Relaxed structures: Pnma Ni2Si(001) on Fm-3m Pb(100)

4 cells of Ni2Si(001) on 6 of Pb(100), with [100] along [001]; the film is strained by +1.0% and +0.7% in the plane and −0.4% along its normal. The learned potential PET-MAD placed the film on the substrate, for up to three pairs of terminations. DFT then relaxed up to 6 Å on each side of the interface, with the rest of the substrate held and the rest of the film rigid, and the same atoms of each slab alone.

The interface (64 Ni, 30 Pb and 32 Si atoms), relaxed in r2SCAN+rVV10:
126
Lattice="3.5091 3.5091 0 -10.5272 10.5272 0 0 0 38.4" pbc="T T F"
Pb -0.002 3.505 6.744
Pb 3.507 3.505 6.744
Pb -3.511 7.014 6.744
Pb -0.002 7.014 6.744
Pb -7.02 10.523 6.744
Pb -3.511 10.523 6.744
Pb 1.749 1.749 9.114
Pb -1.76 5.258 9.114
Pb 1.749 5.258 9.114
Pb -5.269 8.767 9.114
Pb -1.76 8.767 9.114
Pb -5.269 12.276 9.114
Pb 0 0 11.677
Pb -3.509 3.509 11.677
Pb 0 3.509 11.677
Pb -7.018 7.018 11.677
Pb -3.509 7.018 11.677
Pb -7.018 10.527 11.677
Pb 1.774 1.806 14.04
Pb -1.756 5.218 14.044
Pb -5.308 8.742 13.99
Pb -1.774 8.764 13.981
Pb -5.241 12.204 14.018
Pb -1.691 1.799 14.083
Pb -10.228 10.472 16.27
Pb -0.297 7.172 16.452
Pb -3.54 10.311 16.53
Pb 0.475 3.859 16.985
Pb -3.669 7.054 17.294
Pb -6.797 10.218 17.264
Ni -2.123 8.898 18.573
Ni -4.815 11.559 18.608
Ni 2.944 3.642 18.662
Ni 0.511 6.144 18.676
Si -0.865 2.276 19.187
Si -3.521 4.802 19.231
Si -6.18 7.526 19.247
Si -8.943 10.145 19.213
Ni -1.899 6.536 19.514
Ni -4.52 9.165 19.473
Ni -7.176 11.782 19.546
Ni 0.696 3.865 19.641
Ni 0.881 1.412 20.387
Ni -1.74 4.046 20.389
Ni -4.361 6.674 20.356
Ni -7.037 9.331 20.358
Si -2.785 8.285 20.732
Si -5.423 10.889 20.747
Si 2.474 2.982 20.8
Si -0.183 5.646 20.793
Ni -1.463 1.705 21.428
Ni -4.101 4.349 21.44
Ni -6.726 6.97 21.426
Ni -9.347 9.584 21.447
Ni -2.332 6.093 22.024
Ni -4.965 8.725 22.007
Ni -7.605 11.357 22.038
Ni 0.293 3.456 22.068
Si -4.537 6.529 22.644
Si -7.162 9.152 22.645
Si 0.719 1.249 22.659
Si -1.913 3.888 22.66
Ni 2.636 3.163 23.04
Ni -0.002 5.803 23.038
Ni -2.635 8.428 23.016
Ni -5.264 11.055 23.021
Ni -1 2.163 23.886
Ni -3.631 4.803 23.881
Ni -6.259 7.429 23.874
Ni -8.888 10.059 23.884
Si 0.901 4.067 24.235
Si -1.731 6.698 24.235
Si -4.362 9.33 24.235
Si -6.994 11.962 24.235
Ni 1.336 1.863 24.876
Ni -1.296 4.494 24.876
Ni -3.928 7.126 24.876
Ni -6.559 9.758 24.876
Ni 3.089 3.618 25.495
Ni 0.457 6.25 25.495
Ni -2.175 8.882 25.495
Ni -4.807 11.514 25.495
Si -0.855 2.313 26.136
Si -3.486 4.944 26.136
Si -6.118 7.576 26.136
Si -8.75 10.208 26.136
Ni 0.766 3.915 26.508
Ni -1.866 6.547 26.508
Ni -4.497 9.179 26.508
Ni -7.129 11.81 26.508
Ni 0.898 1.428 27.337
Ni -1.734 4.06 27.337
Ni -4.365 6.692 27.337
Ni -6.997 9.324 27.337
Si 2.519 3.042 27.729
Si -0.113 5.673 27.729
Si -2.744 8.305 27.729
Si -5.376 10.937 27.729
Ni -1.424 1.734 28.354
Ni -4.056 4.365 28.354
Ni -6.688 6.997 28.354
Ni -9.319 9.629 28.354
Ni 0.337 3.495 28.919
Ni -2.295 6.127 28.919
Ni -4.927 8.759 28.919
Ni -7.559 11.391 28.919
Si 0.749 1.275 29.593
Si -1.883 3.907 29.593
Si -4.515 6.539 29.593
Si -7.146 9.171 29.593
Ni 2.687 3.212 30.021
Ni 0.055 5.844 30.021
Ni -2.576 8.476 30.021
Ni -5.208 11.108 30.021
Ni -1.006 2.152 30.81
Ni -3.638 4.784 30.81
Ni -6.27 7.415 30.81
Ni -8.902 10.047 30.81
Si 0.86 4.017 31.187
Si -1.772 6.649 31.187
Si -4.404 9.281 31.187
Si -7.036 11.913 31.187
Ni 1.345 1.871 31.643
Ni -1.287 4.503 31.643
Ni -3.918 7.134 31.643
Ni -6.55 9.766 31.643

The strained slab of Pnma Ni2Si(001) alone (64 Ni and 32 Si atoms), relaxed in r2SCAN+rVV10:
96
Lattice="3.5091 3.5091 0 -10.5272 10.5272 0 0 0 25.92" pbc="T T F"
Ni 3.064 3.575 6.507
Ni 0.431 6.208 6.506
Ni -2.2 8.839 6.506
Ni -4.833 11.472 6.506
Si -0.911 2.234 6.928
Si -3.541 4.867 6.928
Si -6.175 7.497 6.929
Si -8.805 10.131 6.928
Ni 0.716 3.86 7.34
Ni -1.916 6.492 7.341
Ni -4.548 9.123 7.34
Ni -7.18 11.755 7.341
Ni 0.901 1.414 8.121
Ni -1.73 4.046 8.121
Ni -4.363 6.678 8.121
Ni -6.994 9.309 8.121
Si 2.47 2.983 8.553
Si -0.162 5.614 8.553
Si -2.794 8.246 8.552
Si -5.425 10.878 8.552
Ni -1.442 1.703 9.199
Ni -4.073 4.335 9.199
Ni -6.705 6.967 9.2
Ni -9.337 9.598 9.199
Ni 0.304 3.449 9.804
Ni -2.328 6.08 9.804
Ni -4.959 8.712 9.803
Ni -7.591 11.344 9.804
Si 0.718 1.23 10.407
Si -1.913 3.863 10.406
Si -4.545 6.494 10.406
Si -7.177 9.126 10.407
Ni 2.627 3.141 10.804
Ni -0.005 5.772 10.803
Ni -2.637 8.404 10.803
Ni -5.269 11.036 10.803
Ni -1.004 2.139 11.646
Ni -3.636 4.771 11.646
Ni -6.268 7.402 11.646
Ni -8.9 10.034 11.646
Si 0.892 4.038 12.008
Si -1.739 6.67 12.008
Si -4.371 9.302 12.008
Si -7.003 11.934 12.008
Ni 1.327 1.834 12.649
Ni -1.304 4.466 12.649
Ni -3.936 7.098 12.649
Ni -6.568 9.729 12.649
Ni 3.08 3.59 13.268
Ni 0.448 6.221 13.268
Ni -2.183 8.853 13.268
Ni -4.815 11.485 13.268
Si -0.863 2.284 13.908
Si -3.495 4.916 13.908
Si -6.127 7.548 13.908
Si -8.759 10.18 13.908
Ni 0.758 3.886 14.281
Ni -1.874 6.518 14.281
Ni -4.506 9.15 14.281
Ni -7.138 11.782 14.281
Ni 0.89 1.4 15.11
Ni -1.742 4.032 15.11
Ni -4.374 6.663 15.11
Ni -7.006 9.295 15.11
Si 2.51 3.013 15.502
Si -0.121 5.645 15.502
Si -2.753 8.277 15.502
Si -5.385 10.909 15.502
Ni -1.433 1.705 16.126
Ni -4.064 4.337 16.126
Ni -6.696 6.969 16.126
Ni -9.328 9.601 16.126
Ni 0.328 3.467 16.692
Ni -2.304 6.099 16.692
Ni -4.935 8.73 16.692
Ni -7.567 11.362 16.692
Si 0.74 1.247 17.366
Si -1.891 3.879 17.366
Si -4.523 6.51 17.366
Si -7.155 9.142 17.366
Ni 2.679 3.184 17.794
Ni 0.047 5.816 17.794
Ni -2.585 8.447 17.794
Ni -5.217 11.079 17.794
Ni -1.015 2.123 18.583
Ni -3.647 4.755 18.583
Ni -6.279 7.387 18.583
Ni -8.911 10.019 18.583
Si 0.851 3.989 18.96
Si -1.781 6.621 18.96
Si -4.413 9.252 18.96
Si -7.044 11.884 18.96
Ni 1.337 1.842 19.416
Ni -1.295 4.474 19.416
Ni -3.927 7.106 19.416
Ni -6.559 9.738 19.416

The interface (64 Ni, 30 Pb and 32 Si atoms), relaxed in r2SCAN+rVV10:
126
Lattice="3.5091 3.5091 0 -10.5272 10.5272 0 0 0 38.4" pbc="T T F"
Pb -0.002 3.505 6.782
Pb 3.507 3.505 6.782
Pb -3.511 7.014 6.782
Pb -0.002 7.014 6.782
Pb -7.02 10.523 6.782
Pb -3.511 10.523 6.782
Pb 1.749 1.749 9.151
Pb -1.76 5.258 9.151
Pb 1.749 5.258 9.151
Pb -5.269 8.767 9.151
Pb -1.76 8.767 9.151
Pb -5.269 12.276 9.151
Pb 0 0 11.714
Pb -3.509 3.509 11.714
Pb 0 3.509 11.714
Pb -7.018 7.018 11.714
Pb -3.509 7.018 11.714
Pb -7.018 10.527 11.714
Pb -1.675 5.341 13.976
Pb -5.375 12.164 13.986
Pb 1.68 1.821 14.137
Pb 1.783 5.162 14.136
Pb -5.185 8.69 14.135
Pb -1.844 8.794 14.141
Pb -7.175 10.344 16.309
Pb -3.294 3.694 16.425
Pb -0.054 4.007 17.044
Pb -2.975 6.93 17.046
Pb -3.987 10.613 17.04
Pb -6.9 13.525 17.041
Ni -0.881 6.099 18.709
Ni -6.159 11.35 18.702
Ni 1.737 3.412 18.823
Ni -3.569 8.72 18.823
Si 0.125 1.808 19.131
Si -2.489 4.491 19.124
Si -5.172 7.106 19.131
Si -7.778 9.729 19.106
Ni -2.068 2.274 19.762
Ni -4.706 4.912 19.762
Ni -7.338 7.555 19.802
Ni -9.952 10.17 19.802
Ni -0.342 4.016 20.272
Ni -2.963 6.637 20.271
Ni -5.606 9.287 20.287
Ni -8.219 11.901 20.287
Si 1.891 3.603 21.026
Si -0.744 6.235 20.96
Si -3.376 8.869 21.026
Si -5.999 11.507 20.957
Ni 0.008 1.728 21.397
Ni -2.63 4.349 21.387
Ni -5.251 6.987 21.397
Ni -7.883 9.623 21.391
Ni 0.999 5.358 22.198
Ni -1.621 7.977 22.198
Ni -4.265 10.626 22.21
Ni -6.879 13.241 22.21
Si -0.886 3.466 22.566
Si -3.513 6.093 22.566
Si -6.144 8.73 22.568
Si -8.776 11.362 22.568
Ni 1.31 3.03 23.223
Ni -1.318 5.662 23.206
Ni -3.95 8.29 23.223
Ni -6.582 10.925 23.209
Ni -0.441 1.275 23.848
Ni -3.07 3.908 23.846
Ni -5.702 6.537 23.848
Ni -8.334 9.171 23.849
Si 0.875 5.216 24.471
Si -1.757 7.848 24.471
Si -4.389 10.479 24.471
Si -7.02 13.111 24.471
Ni -0.745 3.612 24.843
Ni -3.377 6.244 24.843
Ni -6.009 8.876 24.843
Ni -8.641 11.508 24.843
Ni 1.766 3.489 25.68
Ni -0.866 6.12 25.68
Ni -3.497 8.752 25.68
Ni -6.129 11.384 25.68
Si 0.145 1.886 26.053
Si -2.486 4.518 26.053
Si -5.118 7.15 26.053
Si -7.75 9.782 26.053
Ni -2.052 2.314 26.694
Ni -4.683 4.946 26.694
Ni -7.315 7.577 26.694
Ni -9.947 10.209 26.694
Ni -0.293 4.072 27.266
Ni -2.925 6.704 27.266
Ni -5.557 9.336 27.266
Ni -8.189 11.968 27.266
Si 1.879 3.613 27.98
Si -0.753 6.245 27.98
Si -3.385 8.877 27.98
Si -6.016 11.509 27.98
Ni 0.013 1.748 28.304
Ni -2.619 4.38 28.304
Ni -5.25 7.012 28.304
Ni -7.882 9.644 28.304
Ni 1.014 5.381 29.13
Ni -1.618 8.013 29.13
Ni -4.25 10.645 29.13
Ni -6.882 13.277 29.13
Si -0.832 3.535 29.465
Si -3.464 6.167 29.465
Si -6.096 8.799 29.465
Si -8.728 11.431 29.465
Ni 1.351 3.087 30.321
Ni -1.281 5.719 30.321
Ni -3.913 8.351 30.321
Ni -6.545 10.983 30.321
Ni -0.437 1.303 30.701
Ni -3.068 3.935 30.701
Ni -5.7 6.567 30.701
Ni -8.332 9.199 30.701
Si 0.897 5.268 31.416
Si -1.735 7.9 31.416
Si -4.367 10.531 31.416
Si -6.998 13.163 31.416
Ni -0.773 3.595 31.621
Ni -3.405 6.227 31.621
Ni -6.037 8.859 31.621
Ni -8.669 11.491 31.621

The strained slab of Pnma Ni2Si(001) alone (64 Ni and 32 Si atoms), relaxed in r2SCAN+rVV10:
96
Lattice="3.5091 3.5091 0 -10.5272 10.5272 0 0 0 25.92" pbc="T T F"
Ni 1.735 3.445 6.584
Ni -0.897 6.076 6.584
Ni -3.529 8.708 6.584
Ni -6.16 11.34 6.584
Si 0.08 1.79 6.808
Si -2.552 4.421 6.808
Si -5.183 7.053 6.808
Si -7.815 9.685 6.808
Ni -2.099 2.242 7.489
Ni -4.731 4.874 7.489
Ni -7.363 7.506 7.489
Ni -9.995 10.137 7.489
Ni -0.375 3.966 7.894
Ni -3.006 6.598 7.893
Ni -5.638 9.23 7.894
Ni -8.27 11.862 7.894
Si 1.852 3.561 8.739
Si -0.78 6.193 8.739
Si -3.412 8.824 8.739
Si -6.044 11.456 8.739
Ni -0.007 1.702 9.097
Ni -2.639 4.334 9.097
Ni -5.27 6.966 9.097
Ni -7.902 9.598 9.097
Ni 1.002 5.342 9.901
Ni -1.63 7.974 9.901
Ni -4.262 10.606 9.901
Ni -6.893 13.238 9.901
Si -0.883 3.458 10.258
Si -3.515 6.09 10.258
Si -6.147 8.722 10.258
Si -8.779 11.354 10.258
Ni 1.301 3.012 10.922
Ni -1.33 5.644 10.922
Ni -3.962 8.275 10.922
Ni -6.594 10.907 10.922
Ni -0.448 1.259 11.551
Ni -3.08 3.891 11.551
Ni -5.712 6.523 11.551
Ni -8.344 9.155 11.551
Si 0.867 5.202 12.171
Si -1.764 7.834 12.171
Si -4.396 10.466 12.171
Si -7.028 13.097 12.171
Ni -0.753 3.598 12.543
Ni -3.385 6.23 12.543
Ni -6.016 8.862 12.543
Ni -8.648 11.494 12.543
Ni 1.759 3.475 13.38
Ni -0.873 6.106 13.38
Ni -3.505 8.738 13.38
Ni -6.137 11.37 13.38
Si 0.138 1.872 13.753
Si -2.494 4.504 13.753
Si -5.126 7.136 13.753
Si -7.758 9.768 13.753
Ni -2.059 2.3 14.394
Ni -4.691 4.932 14.394
Ni -7.323 7.564 14.394
Ni -9.955 10.195 14.394
Ni -0.301 4.058 14.966
Ni -2.933 6.69 14.966
Ni -5.564 9.322 14.966
Ni -8.196 11.954 14.966
Si 1.871 3.6 15.68
Si -0.76 6.231 15.68
Si -3.392 8.863 15.68
Si -6.024 11.495 15.68
Ni 0.006 1.734 16.005
Ni -2.626 4.366 16.005
Ni -5.258 6.998 16.005
Ni -7.89 9.63 16.005
Ni 1.006 5.367 16.83
Ni -1.626 7.999 16.83
Ni -4.258 10.631 16.83
Ni -6.89 13.263 16.83
Si -0.84 3.521 17.165
Si -3.472 6.153 17.165
Si -6.104 8.785 17.165
Si -8.735 11.417 17.165
Ni 1.343 3.074 18.022
Ni -1.289 5.705 18.022
Ni -3.921 8.337 18.022
Ni -6.552 10.969 18.022
Ni -0.444 1.289 18.401
Ni -3.076 3.921 18.401
Ni -5.708 6.553 18.401
Ni -8.34 9.185 18.401
Si 0.889 5.254 19.116
Si -1.742 7.886 19.116
Si -4.374 10.518 19.116
Si -7.006 13.149 19.116
Ni -0.781 3.581 19.322
Ni -3.413 6.213 19.322
Ni -6.045 8.845 19.322
Ni -8.676 11.477 19.322

The interface (64 Ni, 30 Pb and 32 Si atoms), relaxed in r2SCAN+rVV10:
126
Lattice="3.5091 3.5091 0 -10.5272 10.5272 0 0 0 38.4" pbc="T T F"
Pb -0.002 3.505 6.711
Pb 3.507 3.505 6.711
Pb -3.511 7.014 6.711
Pb -0.002 7.014 6.711
Pb -7.02 10.523 6.711
Pb -3.511 10.523 6.711
Pb 1.749 1.749 9.081
Pb -1.76 5.258 9.081
Pb 1.749 5.258 9.081
Pb -5.269 8.767 9.081
Pb -1.76 8.767 9.081
Pb -5.269 12.276 9.081
Pb 0 0 11.644
Pb -3.509 3.509 11.644
Pb 0 3.509 11.644
Pb -7.018 7.018 11.644
Pb -3.509 7.018 11.644
Pb -7.018 10.527 11.644
Pb -1.763 5.257 13.881
Pb -5.268 12.284 13.895
Pb 1.686 1.806 14.085
Pb 1.791 5.178 14.065
Pb -5.215 8.708 14.079
Pb -1.846 8.815 14.067
Pb -6.96 10.588 16.317
Pb -0.061 6.973 16.386
Pb -6.993 7.346 16.892
Pb -10.2 10.565 16.91
Pb -0.366 3.554 16.98
Pb -3.486 6.673 16.983
Si 1.761 3.461 18.841
Si -0.989 6.061 18.818
Si -3.598 8.808 18.842
Si -6.116 11.465 18.795
Ni -2.676 4.375 19.011
Ni -7.924 9.658 19.002
Ni 0.016 1.742 19.105
Ni -5.31 7.067 19.104
Ni -0.152 4.23 19.883
Ni -2.821 6.898 19.883
Ni -5.453 9.561 19.901
Ni -8.018 12.13 19.901
Si -1.785 2.627 20.212
Si -4.426 5.266 20.212
Si -7.047 7.942 20.256
Si -9.636 10.535 20.26
Ni -0.418 6.634 20.922
Ni 2.23 4.004 20.969
Ni -3.049 9.282 20.967
Ni -5.676 11.904 20.971
Ni -2.17 4.883 21.517
Ni -7.436 10.145 21.547
Ni 0.47 2.253 21.552
Ni -4.799 7.523 21.551
Si 0.028 4.454 22.172
Si -2.599 7.081 22.172
Si -5.23 9.72 22.183
Si -7.86 12.35 22.183
Ni -1.866 2.564 22.52
Ni -4.489 5.186 22.519
Ni -7.124 7.824 22.537
Ni -9.756 10.456 22.539
Ni 1.762 3.554 23.396
Ni -0.867 6.186 23.385
Ni -3.499 8.815 23.395
Ni -6.132 11.448 23.399
Si -2.766 4.288 23.744
Si -0.147 1.653 23.753
Si -5.4 6.907 23.752
Si -8.035 9.545 23.756
Ni -0.571 3.852 24.39
Ni -3.202 6.483 24.39
Ni -5.834 9.115 24.39
Ni -8.466 11.747 24.39
Ni 1.184 5.606 25.008
Ni -1.447 8.238 25.008
Ni -4.079 10.87 25.008
Ni -6.711 13.502 25.008
Si 1.617 3.401 25.65
Si -1.015 6.033 25.65
Si -3.647 8.665 25.65
Si -6.278 11.296 25.65
Ni -0.003 1.797 26.022
Ni -2.635 4.429 26.022
Ni -5.267 7.061 26.022
Ni -7.899 9.693 26.022
Ni -0.141 4.279 26.848
Ni -2.773 6.911 26.848
Ni -5.405 9.543 26.848
Ni -8.037 12.175 26.848
Si -1.765 2.665 27.206
Si -4.397 5.297 27.206
Si -7.028 7.929 27.206
Si -9.66 10.56 27.206
Ni 2.165 3.96 27.874
Ni -0.467 6.592 27.874
Ni -3.099 9.224 27.874
Ni -5.73 11.855 27.874
Ni 0.413 2.208 28.484
Ni -2.219 4.84 28.484
Ni -4.851 7.472 28.484
Ni -7.482 10.103 28.484
Si -0.007 4.42 29.113
Si -2.639 7.052 29.113
Si -5.271 9.684 29.113
Si -7.902 12.316 29.113
Ni -1.918 2.51 29.42
Ni -4.55 5.141 29.42
Ni -7.182 7.773 29.42
Ni -9.813 10.405 29.42
Ni 1.705 3.502 30.361
Ni -0.927 6.134 30.361
Ni -3.559 8.765 30.361
Ni -6.19 11.397 30.361
Si -0.208 1.589 30.895
Si -2.84 4.221 30.895
Si -5.472 6.853 30.895
Si -8.104 9.485 30.895
Ni -0.619 3.811 31.187
Ni -3.251 6.442 31.187
Ni -5.882 9.074 31.187
Ni -8.514 11.706 31.187
Ni 1.112 5.54 31.659
Ni -1.52 8.172 31.659
Ni -4.152 10.803 31.659
Ni -6.783 13.435 31.659

The strained slab of Pnma Ni2Si(001) alone (64 Ni and 32 Si atoms), relaxed in r2SCAN+rVV10:
96
Lattice="3.5091 3.5091 0 -10.5272 10.5272 0 0 0 25.92" pbc="T T F"
Si 1.697 3.491 6.52
Si -0.935 6.123 6.52
Si -3.566 8.755 6.52
Si -6.198 11.387 6.52
Ni -0.016 1.778 6.844
Ni -2.648 4.41 6.844
Ni -5.28 7.042 6.844
Ni -7.911 9.674 6.844
Ni -0.17 4.256 7.592
Ni -2.802 6.888 7.592
Ni -5.434 9.52 7.592
Ni -8.065 12.151 7.592
Si -1.791 2.635 7.924
Si -4.422 5.267 7.924
Si -7.054 7.899 7.924
Si -9.686 10.531 7.924
Ni 2.207 4.002 8.67
Ni -0.424 6.633 8.67
Ni -3.056 9.265 8.67
Ni -5.688 11.897 8.67
Ni 0.464 2.258 9.264
Ni -2.167 4.89 9.264
Ni -4.799 7.522 9.264
Ni -7.431 10.154 9.264
Si 0.036 4.462 9.873
Si -2.596 7.093 9.873
Si -5.228 9.725 9.873
Si -7.86 12.357 9.873
Ni -1.859 2.567 10.23
Ni -4.491 5.199 10.23
Ni -7.123 7.831 10.23
Ni -9.755 10.463 10.23
Ni 1.766 3.56 11.105
Ni -0.866 6.191 11.105
Ni -3.498 8.823 11.105
Ni -6.13 11.455 11.105
Si -0.141 1.654 11.457
Si -2.773 4.286 11.457
Si -5.404 6.917 11.457
Si -8.036 9.549 11.457
Ni -0.567 3.861 12.096
Ni -3.198 6.493 12.096
Ni -5.83 9.124 12.096
Ni -8.462 11.756 12.096
Ni 1.188 5.615 12.714
Ni -1.443 8.247 12.714
Ni -4.075 10.879 12.714
Ni -6.707 13.511 12.714
Si 1.621 3.41 13.356
Si -1.011 6.042 13.356
Si -3.643 8.674 13.356
Si -6.275 11.306 13.356
Ni 0.001 1.807 13.728
Ni -2.631 4.439 13.728
Ni -5.263 7.07 13.728
Ni -7.895 9.702 13.728
Ni -0.137 4.289 14.554
Ni -2.769 6.92 14.554
Ni -5.401 9.552 14.554
Ni -8.033 12.184 14.554
Si -1.761 2.674 14.912
Si -4.393 5.306 14.912
Si -7.024 7.938 14.912
Si -9.656 10.57 14.912
Ni 2.169 3.969 15.579
Ni -0.463 6.601 15.579
Ni -3.095 9.233 15.579
Ni -5.726 11.865 15.579
Ni 0.417 2.217 16.19
Ni -2.215 4.849 16.19
Ni -4.847 7.481 16.19
Ni -7.479 10.113 16.19
Si -0.003 4.43 16.819
Si -2.635 7.061 16.819
Si -5.267 9.693 16.819
Si -7.898 12.325 16.819
Ni -1.914 2.519 17.126
Ni -4.546 5.151 17.126
Ni -7.178 7.782 17.126
Ni -9.809 10.414 17.126
Ni 1.709 3.511 18.067
Ni -0.923 6.143 18.067
Ni -3.555 8.775 18.067
Ni -6.186 11.406 18.067
Si -0.204 1.598 18.601
Si -2.836 4.23 18.601
Si -5.468 6.862 18.601
Si -8.1 9.494 18.601
Ni -0.615 3.82 18.893
Ni -3.247 6.452 18.893
Ni -5.878 9.083 18.893
Ni -8.51 11.715 18.893
Ni 1.116 5.549 19.365
Ni -1.516 8.181 19.365
Ni -4.148 10.813 19.365
Ni -6.779 13.444 19.365
